Relaxed point defects in Ti4N5 (C2/m)

Each is one defect in a periodic cell, named by the atoms that it adds and removes. Nearby atoms may have rearranged, and its site needn't be the most stable one. Unless it was free, the lattice is the bulk crystal's, which may come from another functional.

One N vacancy (N39Ti32), relaxed in r2SCAN:
71
Lattice="3.7401 -5.9221 -6.4214 -7.4802 0 12.8429 -9.9065 0 0.2127" pbc="T T T"
N -0.438 -4.46 -4.389
Ti -6.757 -4.461 -3.763
N 1.858 -2.963 -3.213
N -3.086 -4.451 -3.127
Ti 0.606 -4.418 -2.414
Ti -4.371 -2.976 -2.33
N -0.79 -2.957 -1.908
N -5.744 -4.44 -1.828
Ti -2.044 -4.423 -1.114
Ti -2.02 -1.479 -1.112
Ti -6.96 -2.94 -0.999
N -3.364 -2.956 -0.662
N -8.294 -4.441 -0.557
N -8.24 -1.444 -0.55
N -1.609 -4.447 0.773
N -1.616 -1.477 0.781
N -6.549 -2.936 0.886
Ti -2.946 -2.959 1.239
Ti -2.949 0 1.222
Ti -7.877 -4.461 1.337
Ti -7.956 -1.53 1.364
N -4.178 -1.462 2.033
N -4.149 -4.442 2.058
N -9.119 -2.953 2.124
N -9.11 0 2.135
Ti -5.546 -2.949 2.538
Ti -10.471 -4.41 2.611
Ti -10.497 -1.461 2.658
Ti -5.442 0 2.688
N -1.882 -2.959 3.209
N -6.821 -4.439 3.312
N -6.826 -1.472 3.294
N -11.777 0 3.439
Ti -3.193 -4.428 4
Ti -3.134 -1.504 4.008
Ti -8.111 -2.946 4.091
Ti -8.11 0 4.079
N -4.53 -2.965 4.513
N -4.561 0 4.47
N -9.482 -4.447 4.585
N -9.484 -1.482 4.594
Ti -5.76 -4.443 5.309
Ti -5.784 -1.499 5.307
Ti -10.7 -2.982 5.422
Ti -10.685 0 5.405
N -7.104 -2.966 5.759
N -7.104 0 5.757
N -11.98 -4.478 5.871
N -12.034 -1.481 5.865
N -5.356 -4.445 7.203
N -5.349 -1.475 7.195
N -10.289 -2.986 7.307
N -10.273 0 7.302
Ti -6.678 0 7.642
Ti -6.686 -2.963 7.66
Ti -11.696 -4.392 7.785
Ti -11.617 -1.461 7.758
N -12.859 -2.969 8.546
N -7.889 -1.48 8.479
N -12.842 0 8.538
Ti -9.286 -2.973 8.959
Ti -14.211 -1.512 9.033
Ti -9.259 0 8.966
N -10.561 -1.483 9.733
N -15.498 0 9.87
Ti -6.933 -1.495 10.422
Ti -11.836 0 10.505
N -8.278 0 10.929
N -13.222 -1.475 11.006
Ti -14.493 0 11.585
N -10.842 0 12.173
